Relaxed structures: amorphous Si63La37 oxynitride with 60% N

A learned potential made each cell by melting and quenching, and DFT then relaxed it at 0 K.

A cell of the glass, with its volume free (La16N36O24Si27), relaxed in r2SCAN+rVV10:
103
Lattice="11.197 0 0 0 11.197 0 0 0 11.197" pbc="T T T"
O 3.895 0.67 0.089
Si 1.866 3.662 0.078
N 3.272 4.603 0.168
N 6.661 10.698 0.226
N 6.584 7.123 0.424
La 0.995 0.434 0.639
La 1.826 6.955 0.581
Si 9.72 8.854 0.819
La 5.863 1.912 0.911
N 8.417 4.965 0.904
N 10.269 7.219 0.914
Si 6.67 5.551 1.107
O 10.946 9.842 1.141
N 1.164 2.878 1.394
O 3.686 8.087 1.485
La 9.762 2.823 1.818
Si 7.212 7.887 1.801
N 8.382 9.252 1.834
Si 9.432 6.071 1.91
Si 7.012 10.329 1.863
O 5.86 5.248 2.488
N 1.666 5.977 2.488
N 6.051 8.98 2.506
O 7.498 2.97 2.669
N 8.144 6.81 2.746
O 3.392 2.042 2.83
N 6.833 0.431 2.889
Si 1.787 2.361 2.875
N 10.257 4.966 2.943
Si 4.394 8.63 2.915
O 3.615 10.067 3.146
N 0.708 1.023 3.297
La 3.726 5.276 3.361
Si 0.655 5.143 3.561
Si 7.528 1.738 3.777
O 10.823 8.209 3.919
N 1.526 3.646 4.047
La 1.434 9.724 4.106
N 9.208 1.617 4.188
N 4.224 7.584 4.231
La 7.515 4.957 4.327
La 8.429 8.765 4.409
La 4.565 0.694 4.498
Si 10.749 1.096 4.639
O 6.872 7.191 4.911
N 6.495 2.105 5.081
N 0.822 5.931 5.125
Si 11.135 7.377 5.268
O 5.08 5.434 5.524
Si 5.334 7.118 5.485
Si 1.854 2.934 5.573
N 10.73 10.824 5.577
O 3.391 2.442 5.666
O 9.572 6.9 5.651
N 0.589 1.869 6.017
N 2.453 10.907 6.001
N 0.615 8.363 6.44
Si 0.879 0.179 6.568
O 7.713 9.67 6.626
La 7.797 0.988 6.747
N 8.216 4.777 6.672
N 5.205 10.616 6.735
O 1.917 4.043 6.825
Si 1.096 5.48 6.764
Si 9.368 5.947 7.005
N 5.518 7.797 7.032
La 4.844 3.666 7.124
Si 3.596 10.509 7.233
Si 6.184 9.329 7.334
O 2.183 6.446 7.523
N 10.836 5.265 7.588
Si 1.603 7.962 7.765
O 6.802 2.835 7.86
Si 8.165 3.734 8.014
La 9.923 9.417 7.979
O 8.928 7.124 8.106
N 2.817 9.136 8.122
N 9.29 2.452 8.31
N 0.613 11.079 8.257
La 0.344 2.771 8.505
N 3.313 0.292 8.719
O 4.73 5.283 9.004
La 6.556 6.749 8.987
Si 1.981 10.375 9.023
O 0.569 7.928 9.078
N 6.459 9.275 9.086
N 8.433 0.075 9.162
N 8.216 4.765 9.365
N 4.648 2.715 9.64
Si 9.014 1.534 9.793
Si 3.575 1.5 9.884
La 10.189 6.138 9.921
Si 7.586 10.13 10.068
O 2.08 2.263 10.218
Si 4.581 4.282 10.304
O 0.673 4.497 10.472
O 8.956 9.079 10.492
O 10.495 1.5 10.568
O 2.017 9.924 10.582
Si 7.776 4.001 10.781
La 4.545 9.584 10.81
N 8.064 2.354 10.978
N 6.109 4.364 11.182

A cell of the glass, with its volume free (La16N36O24Si27), relaxed in r2SCAN+rVV10:
103
Lattice="11.1869 0 0 0 11.1869 0 0 0 11.1869" pbc="T T T"
O 6.805 0.527 0.04
Si 1.829 4.156 0.209
O 2.456 8.355 0.316
N 3.933 0.119 0.354
La 9.587 4.823 0.911
Si 5.419 0.482 1.081
N 2.258 2.751 1.144
N 8.816 9.991 1.218
N 1.158 5.234 1.3
Si 5.808 3.384 1.441
La 3.376 6.633 1.575
N 9.877 7.022 1.604
La 7.602 7.752 1.758
O 5.908 10.216 1.846
N 7.098 4.44 1.882
N 5.888 1.75 2.138
La 1.984 10.881 2.135
O 4.466 3.915 2.386
N 0.141 9.123 2.463
Si 3.016 3.059 2.636
Si 9.916 10.059 2.572
Si 10.932 7.501 2.847
Si 1.078 5.142 3
N 5.366 7.699 2.969
Si 5.098 9.378 3.051
N 1.252 6.807 3.32
N 10.212 0.296 3.372
La 7.725 0.522 3.387
O 3.003 1.618 3.404
N 10.635 4.661 3.43
N 3.518 9.852 3.414
O 8.677 2.67 3.561
O 8.72 9.273 3.681
N 2.372 4.242 3.807
La 6.755 4.098 4.103
Si 9.913 3.344 4.312
N 10.002 7.216 4.362
O 5.985 10.026 4.36
La 4.411 0.555 4.819
Si 10.294 5.651 4.891
Si 9.057 8.431 5.102
O 6.475 1.755 5.172
N 11.074 2.666 5.293
N 9.018 4.566 5.383
Si 2.963 4.579 5.451
La 5.033 7.888 5.495
La 10.891 0.354 5.643
O 3.227 6.176 5.633
La 1.307 7.909 5.551
N 0.351 5.514 6.014
N 7.632 8.057 5.95
O 1.746 10.321 6.114
N 4.434 3.625 6.161
N 6.26 5.739 6.163
N 10.092 9.196 6.186
O 8.574 0.79 6.335
Si 0.356 3.832 6.423
Si 7.243 1.687 6.609
O 3.089 1.179 6.814
N 2.046 3.761 6.775
O 4.249 9.939 6.752
Si 7.353 6.753 7.006
Si 8.844 4.341 7.104
Si 5.744 4.408 7.068
N 7.314 3.36 7.206
Si 2.883 10.707 7.195
Si 3.353 2.752 7.291
N 10.348 3.699 7.742
O 6.504 0.874 7.82
N 8.591 5.869 7.822
Si 10.64 8.828 7.792
La 7.764 9.913 7.754
N 0.858 7.952 7.939
O 10.728 10.47 8.228
N 6.383 7.507 8.278
O 3.623 7.23 8.447
La 1.544 5.843 8.574
N 5.255 4.908 8.666
N 9.381 8.345 8.849
O 2.619 10.673 8.777
N 3.761 2.712 8.898
Si 5.004 6.577 8.884
O 10.973 1.535 9.198
Si 9.197 6.691 9.267
Si 10.638 3.158 9.354
Si 10.519 0.05 9.636
La 7.1 2.383 9.695
O 8.876 0.043 9.914
Si 4.336 3.988 9.908
O 10.59 6.119 9.903
Si 6.885 7.68 9.969
N 0.838 3.702 10.087
La 4.006 9.351 10.118
O 9.22 3.288 10.162
La 2.268 1.414 10.269
N 6.906 9.31 10.333
N 8.046 6.633 10.55
O 5.325 7.121 10.476
N 3.172 5.001 10.647
O 0.281 10.729 10.829
N 5.433 3.277 10.985
La 0.052 8.248 11.12
Si 7.904 10.455 11.087

A cell of the glass, with its volume free (La16N36O24Si27), relaxed in r2SCAN+rVV10:
103
Lattice="11.1492 0 0 0 11.1492 0 0 0 11.1492" pbc="T T T"
La 11.061 2.935 0.169
La 2.625 8.351 0.374
O 2.719 2.546 0.499
N 0.137 7.096 0.462
N 6.698 8.244 0.504
N 6.219 11.145 0.644
Si 0.465 0.034 1.339
N 1.33 4.601 1.298
La 7.364 2.061 1.429
La 9.305 8.311 1.383
Si 6.235 9.625 1.42
O 7.909 5.311 1.647
La 5.663 6.234 1.6
N 1.988 10.404 1.585
La 3.79 0.619 1.68
Si 2.681 3.706 1.71
O 4.009 4.637 1.667
Si 0.681 6.088 1.75
N 4.688 9.337 2.142
O 10.578 10.095 2.076
N 0.446 1.506 2.368
N 9.325 3.249 2.418
O 7.387 9.922 2.584
O 10.414 5.822 2.663
N 1.781 6.998 2.736
Si 9.012 4.874 2.836
N 2.806 2.791 3.191
Si 10.318 2.261 3.313
Si 1.419 1.951 3.748
N 8.185 7.683 3.742
Si 4.481 8.948 3.756
La 0.916 9.489 3.812
O 9.697 0.912 4.024
N 4.367 7.191 3.96
Si 7.428 9.139 4.016
N 7.146 1.428 4.088
Si 2.755 6.572 4.06
O 5.195 3.303 4.203
O 4.461 0.722 4.312
N 0.216 2.967 4.492
Si 3.588 3.558 4.523
N 8.696 5.091 4.521
N 1.748 0.604 4.704
Si 5.683 1.793 4.759
N 5.891 9.029 4.754
N 2.864 5.072 4.882
N 3.25 9.567 4.868
Si 8.395 0.698 4.993
Si 8.14 6.63 5.09
N 8.205 10.108 5.181
Si 3.224 0.101 5.334
La 11.081 5.326 5.35
O 1.964 7.394 5.318
Si 5.411 7.436 5.425
O 10.796 9.777 5.693
N 6.635 6.407 5.896
N 3.248 3.009 6.125
Si 9.363 9.217 6.087
Si 2.934 8.424 6.227
N 9.232 7.449 6.324
La 7.706 3.506 6.418
La 11.136 1.343 6.512
N 5.745 1.827 6.452
N 8.706 1.224 6.576
Si 2.757 4.598 6.654
N 4.429 7.887 6.752
N 3.578 0.349 6.972
La 6.28 10.649 6.974
Si 4.172 1.972 7.173
O 9.867 4.104 7.208
N 1.216 4.799 7.238
O 1.891 8.929 7.305
O 3.835 5.184 7.703
O 8.908 9.457 7.693
Si 9.233 7.821 8.133
O 0.21 10.654 8.217
Si 0.04 4.081 8.259
La 5.623 6.476 8.326
Si 0.805 9.146 8.501
N 6.743 3.927 8.604
N 0.467 2.494 8.734
N 4.171 2.511 8.796
N 10.859 7.808 8.766
O 6.346 1.031 9.229
N 7.947 7.308 9.152
O 6.294 9.651 9.341
Si 5.791 2.705 9.362
La 9.39 0.332 9.489
La 2.083 0.714 9.467
N 10.724 5.054 9.638
O 1.967 6.558 9.84
O 1.723 9.398 9.81
La 3.205 4.576 10.037
Si 0.322 6.583 9.956
La 8.249 4.726 10.159
Si 7.499 8.68 10.18
Si 5.684 10.995 10.207
O 4.083 10.882 10.356
O 4.86 6.151 10.557
N 8.816 9.6 10.617
O 8.758 2.497 10.768
N 0.098 0.602 10.966
O 5.885 3.009 10.991

A cell of the glass, with its volume free (La16N36O24Si27), relaxed in r2SCAN+rVV10:
103
Lattice="11.1937 0 0 0 11.1937 0 0 0 11.1937" pbc="T T T"
La 2.941 4.028 0.066
La 2.305 7.928 0.284
N 0.478 4.285 0.416
O 5.246 9.82 0.511
N 5.172 5.107 0.812
N 10.641 10.946 0.779
La 7.705 4.238 0.915
La 4.323 0.763 1.205
Si 5.195 8.324 1.246
La 7.86 10.067 1.287
O 9.59 7.94 1.528
O 9.735 2.737 1.777
O 6.665 8.021 1.849
O 0.799 6.763 1.881
N 2.03 0.545 1.957
Si 0.58 10.86 2.004
N 3.785 8.103 2.188
N 3.507 3.621 2.41
Si 4.901 4.681 2.426
Si 10.956 7.85 2.433
O 6.148 0.29 2.492
O 8.993 5.4 2.484
O 0.648 9.246 2.482
La 11.143 4.695 2.707
N 6.372 3.922 2.911
O 0.193 0.322 3.54
Si 1.928 0.841 3.646
N 4.777 5.913 3.593
O 8.396 10.918 3.583
La 9.516 1.859 3.776
La 7.186 6.387 3.789
Si 4.104 7.427 3.778
Si 6.876 0.346 3.934
O 10.614 7.541 4.014
Si 3.155 3.526 4.098
O 1.808 2.38 4.195
O 5.396 8.336 4.291
Si 6.213 3.272 4.5
N 7.235 1.88 4.56
N 2.056 4.726 4.669
N 2.652 11.039 4.722
N 4.545 2.945 4.985
La 0.746 9.683 5.134
N 3.041 7.478 5.284
N 6.22 10.787 5.281
N 9.899 3.499 5.484
O 9.074 6.025 5.5
N 7.015 4.385 5.613
Si 10.39 6.984 5.617
Si 5.938 9.168 5.573
Si 2.186 6.013 5.717
O 7.343 8.283 5.788
Si 8.652 4.502 6.083
La 4.135 0.616 6.304
N 0.581 6.312 6.28
O 10.691 0.036 6.447
N 10.004 8.342 6.543
La 8.182 0.753 6.62
La 0.707 3.529 6.585
Si 3.341 8.422 6.824
N 4.847 9.165 6.847
O 2.04 9.45 6.959
O 2.819 5.261 7.146
Si 8.394 8.434 7.064
La 5.733 4.158 7.723
N 8.624 4.566 7.884
N 7.918 9.842 7.892
Si 10.932 0.512 7.988
N 10.015 1.911 8.022
O 4.18 2.531 8.013
O 8.031 7.158 8.034
O 6.975 1.929 8.145
O 1.339 0.813 8.302
N 3.104 7.647 8.324
La 0.582 8.044 8.34
Si 2.936 6.013 8.653
Si 9.355 3.257 8.754
N 4.059 0.046 8.918
Si 8.313 5.908 9.04
O 10.872 3.974 9.117
La 5.583 9.379 9.202
N 10.386 10.551 9.188
Si 4.344 1.712 9.425
Si 8.642 10.145 9.422
Si 2.441 0.298 9.507
N 4.23 5.297 9.454
N 1.503 5.943 9.639
Si 7.202 1.701 9.808
N 6.928 5.583 9.916
N 7.667 0.108 10.21
N 8.518 2.824 10.179
Si 0.085 5.176 10.22
N 9.737 6.176 10.154
N 2.846 1.773 10.371
N 1.776 10.212 10.364
N 5.645 2.074 10.468
N 8.491 8.793 10.453
Si 5.397 5.883 10.555
Si 0.099 10.079 10.622
N 0.031 8.38 10.751
O 5.006 7.519 10.907
Si 9.682 7.75 10.998
La 10.784 2.095 11.081

A cell of the glass, with its volume free (La15N35O24Si27), relaxed in r2SCAN+rVV10:
101
Lattice="11.167 0 0 0 11.167 0 0 0 11.167" pbc="T T T"
Si 3.198 4.509 0.245
Si 4.711 2.581 0.28
O 0.245 7.793 0.29
La 6.181 6.078 0.353
O 3.433 10.464 0.465
La 9.835 9.763 0.59
La 1.617 1.169 0.681
N 4.78 4.172 1.015
Si 6.578 8.957 1.13
N 6.052 10.574 1.092
O 9.091 2.946 1.247
N 1.915 3.909 1.211
Si 9.111 4.615 1.201
O 10.677 5.134 1.288
La 2.415 8.304 1.329
O 5.371 7.969 1.538
Si 4.481 11.047 1.589
N 4.131 1.613 1.674
O 0.76 10.189 1.676
N 7.821 5.264 2.017
Si 0.884 4.824 2.221
O 7.883 8.969 2.201
N 1.889 6.159 2.665
O 9.513 10.921 2.963
O 1.776 1.283 3.051
N 3.92 10.761 3.208
Si 3.398 1.25 3.303
La 3.913 4.41 3.254
Si 8.304 9.927 3.422
N 0.114 4.116 3.609
Si 7.945 5.537 3.624
La 9.559 2.206 3.863
La 0.758 10.517 3.957
N 9.435 6.316 4.113
Si 2.226 6.846 4.19
O 7.063 10.746 4.154
O 7.68 3.915 4.306
O 1.889 8.479 4.29
N 3.946 6.732 4.352
N 6.959 6.694 4.42
N 3.707 2.287 4.62
Si 10.815 5.415 4.642
N 8.704 9.068 4.863
La 4.766 9.588 5.132
Si 5.407 6.395 5.193
Si 8.476 7.382 5.155
N 0.122 1.514 5.294
N 1.09 6.102 5.308
N 5.299 4.696 5.445
Si 6.677 3.774 5.632
Si 7.881 10.426 5.666
N 8.78 0.657 5.918
O 10.15 4.551 5.936
La 1.412 3.343 6.007
Si 4.393 1.873 6.148
O 6.081 2.313 6.17
Si 10.447 0.591 6.408
O 4.347 0.293 6.476
N 5.547 7.245 6.649
N 8.746 6.924 6.744
O 6.698 9.986 6.652
N 11.081 10.127 6.675
O 7.662 4.261 6.843
La 1.096 7.957 6.89
Si 9.05 5.277 6.993
O 3.397 8.937 7.029
N 3.605 2.746 7.405
Si 4.24 7.629 7.598
La 4.907 4.752 8.038
N 10.386 0.966 8.116
N 3.089 6.404 8.057
La 7.653 1.071 8.216
O 8.79 10.012 8.268
Si 10.383 10.342 8.284
N 1.087 3.251 8.479
N 9.552 4.955 8.517
La 7.245 8.296 8.487
Si 2.662 2.542 8.844
O 0.241 7.165 8.893
Si 0.368 1.758 9.115
N 4.848 7.904 9.215
La 3.835 10.443 9.16
N 1.999 1.013 9.315
O 6.827 5.264 9.326
Si 8.282 4.465 9.479
O 6.339 10.559 9.486
N 8.222 2.836 9.736
Si 3.315 7.16 9.654
N 11.046 9.777 9.69
N 2.342 8.532 9.93
La 0.192 5.084 9.951
Si 0.667 8.334 9.97
N 3.501 3.274 10.202
N 5.667 1.608 10.527
N 10.817 1.948 10.663
Si 6.651 0.289 10.883
Si 9.115 2.02 10.923
O 8.823 5.197 10.878
N 8.352 0.492 11.03
N 3.239 6.125 10.962
O 7.407 8.347 11.021

A cell of the glass, with its volume free (La16N36O24Si27), relaxed in r2SCAN+rVV10:
103
Lattice="11.2935 0 0 0 11.2935 0 0 0 11.2935" pbc="T T T"
N 6.554 1.783 0.004
N 9.266 0.881 0.084
Si 7.655 0.522 0.425
O 5.018 6.483 0.545
La 5.204 4.024 0.575
O 8.85 5.178 0.634
Si 9.583 6.66 0.658
N 3.082 2.248 0.779
N 8.522 8.019 0.947
La 10.154 2.947 1.048
La 1.741 9.131 1.099
La 4.639 0.348 1.461
O 1.11 4.3 1.458
N 10.915 6.704 1.731
La 6.167 8.039 1.779
Si 2.381 3.266 1.94
O 7.312 0.445 2.078
O 3.547 4.353 2.203
N 3.808 9.55 2.159
Si 0.328 5.418 2.636
O 1.773 2.299 3.067
O 7.788 6.623 3.114
N 9.47 1.775 3.241
N 10.515 4.284 3.197
La 9.752 8.447 3.229
Si 8.125 0.808 3.444
N 0.294 10.025 3.393
N 1.568 6.146 3.54
Si 4.072 9.539 3.857
O 4.991 10.983 3.974
Si 9.49 3.286 4.05
O 5.275 3.643 4.067
N 7.887 3.986 4.122
N 5.135 8.193 4.094
O 8.489 10.617 4.095
La 3.914 5.51 4.184
La 0.459 1.19 4.435
Si 7.823 5.655 4.388
N 6.973 1.471 4.525
Si 6.587 3.12 4.782
Si 1.031 9.538 4.824
N 2.741 9.887 4.954
Si 1.197 6.613 5.104
Si 5.757 0.441 5.217
O 0.329 8.023 5.163
O 6.439 6.092 5.263
Si 6.235 7.817 5.328
N 7.87 8.343 5.255
O 9.145 5.792 5.429
N 2.771 3.898 5.626
Si 8.061 9.972 5.61
N 10.035 2.992 5.695
N 4.717 1.493 6.041
N 0.371 5.424 6.008
Si 10.2 4.638 6.152
N 2.583 6.565 6.181
N 6.684 10.753 6.241
Si 3.269 2.458 6.32
N 0.756 10.377 6.353
N 2.047 1.306 6.452
O 6.601 3.245 6.509
Si 2.448 10.909 6.542
Si 1.945 4.98 6.644
N 9.327 10.19 6.699
O 5.638 8.014 6.815
La 8.44 1.228 7.221
La 9.182 7.513 7.199
Si 5.48 2.269 7.375
Si 10.804 10.262 7.569
O 9.95 4.67 7.745
N 4.128 3.159 7.832
N 3.385 10.22 7.759
La 5.472 5.814 7.866
La 2.395 8.173 8.128
O 7.597 6.311 8.202
N 1.79 4.539 8.28
La 0.138 2.633 8.38
N 11.153 8.739 8.35
La 5.556 9.812 8.417
N 6.269 1.297 8.477
N 10.599 0.265 8.723
Si 3.107 3.762 9.05
O 8.457 2.475 9.199
N 4.59 7.518 9.221
O 8.637 8.75 9.493
O 2.324 2.325 9.613
La 8.648 4.851 9.606
Si 6.878 2.307 9.71
O 6.357 3.893 9.677
Si 10.342 8.47 9.788
N 3.696 4.898 10.186
O 10.86 3.716 10.264
N 10.29 6.871 10.34
Si 10.481 0.126 10.47
Si 3.931 6.695 10.549
La 1.038 5.558 10.639
Si 2.238 1.301 10.938
N 2.429 7.449 10.908
N 10.351 9.743 10.995
O 0.585 0.991 11.055
Si 8.494 9.276 11.088
O 2.939 11.128 11.075
N 7.117 10.237 11.257
